Relaxed structures: Hf2Al2C3

In Hf2Al2C3, every Hf atom was replaced by Ti or Zr. Each began in the structure of Hf2Al2C3, and the atoms and the lattice relaxed within its symmetry.

Hf2Al2C3 (C2/m), relaxed in OFR2 (VASP):
{"group": "C2/m", "cell": {"a": 10.782, "b": 3.23, "c": 5.281, "beta": 107.45}, "sites": [["Al", "4i", 0.1519, 0, 0.3451], ["C", "2a", 0, 0, 0], ["C", "4i", 0.2418, 0, 0.7409], ["Hf", "4i", 0.1165, 0.5, 0.8569]]}

Ti2Al2C3 (C2/m), relaxed in PBEsol (Quantum ESPRESSO):
{"group": "C2/m", "cell": {"a": 10.186, "b": 3.071, "c": 5.154, "beta": 104.22}, "sites": [["Al", "4i", 0.1443, 0, 0.3539], ["C", "2a", 0, 0, 0], ["C", "4i", 0.2406, 0, 0.7455], ["Ti", "4i", 0.1239, 0.5, 0.8859]]}

Ti2Al2C3 (C2/m), relaxed in OFR2 (VASP):
{"group": "C2/m", "cell": {"a": 10.21, "b": 3.082, "c": 5.16, "beta": 103.98}, "sites": [["Al", "4i", 0.143, 0, 0.356], ["C", "2a", 0, 0, 0], ["C", "4i", 0.242, 0, 0.7463], ["Ti", "4i", 0.1241, 0.5, 0.8836]]}

Zr2Al2C3 (C2/m), relaxed in PBEsol (Quantum ESPRESSO):
{"group": "C2/m", "cell": {"a": 10.898, "b": 3.256, "c": 5.323, "beta": 108.66}, "sites": [["Al", "4i", 0.1555, 0, 0.3392], ["C", "2a", 0, 0, 0], ["C", "4i", 0.242, 0, 0.7377], ["Zr", "4i", 0.1155, 0.5, 0.858]]}

Zr2Al2C3 (C2/m), relaxed in OFR2 (VASP):
{"group": "C2/m", "cell": {"a": 10.935, "b": 3.27, "c": 5.333, "beta": 108.6}, "sites": [["Al", "4i", 0.1549, 0, 0.3403], ["C", "2a", 0, 0, 0], ["C", "4i", 0.2426, 0, 0.7381], ["Zr", "4i", 0.1153, 0.5, 0.8561]]}

Ti2Al2C3 (C2/m), held on the lattice of Hf2Al2C3, relaxed in r2SCAN (VASP):
{"group": "C2/m", "cell": {"a": 10.812, "b": 3.235, "c": 5.288, "beta": 107.83}, "sites": [["Al", "4i", 0.1575, 0, 0.3394], ["C", "2a", 0, 0, 0], ["C", "4i", 0.2343, 0, 0.7387], ["Ti", "4i", 0.122, 0.5, 0.8933]]}

Ti2Al2C3 (C2/m), held on the lattice of Hf2Al2C3, relaxed in PBEsol (Quantum ESPRESSO):
{"group": "C2/m", "cell": {"a": 10.768, "b": 3.224, "c": 5.279, "beta": 107.59}, "sites": [["Al", "4i", 0.1571, 0, 0.3386], ["C", "2a", 0, 0, 0], ["C", "4i", 0.2325, 0, 0.7389], ["Ti", "4i", 0.1225, 0.5, 0.8975]]}

Ti2Al2C3 (C2/m), held on the lattice of Hf2Al2C3, relaxed in OFR2 (VASP):
{"group": "C2/m", "cell": {"a": 10.782, "b": 3.23, "c": 5.281, "beta": 107.46}, "sites": [["Al", "4i", 0.1558, 0, 0.3408], ["C", "2a", 0, 0, 0], ["C", "4i", 0.2341, 0, 0.7404], ["Ti", "4i", 0.1224, 0.5, 0.8945]]}
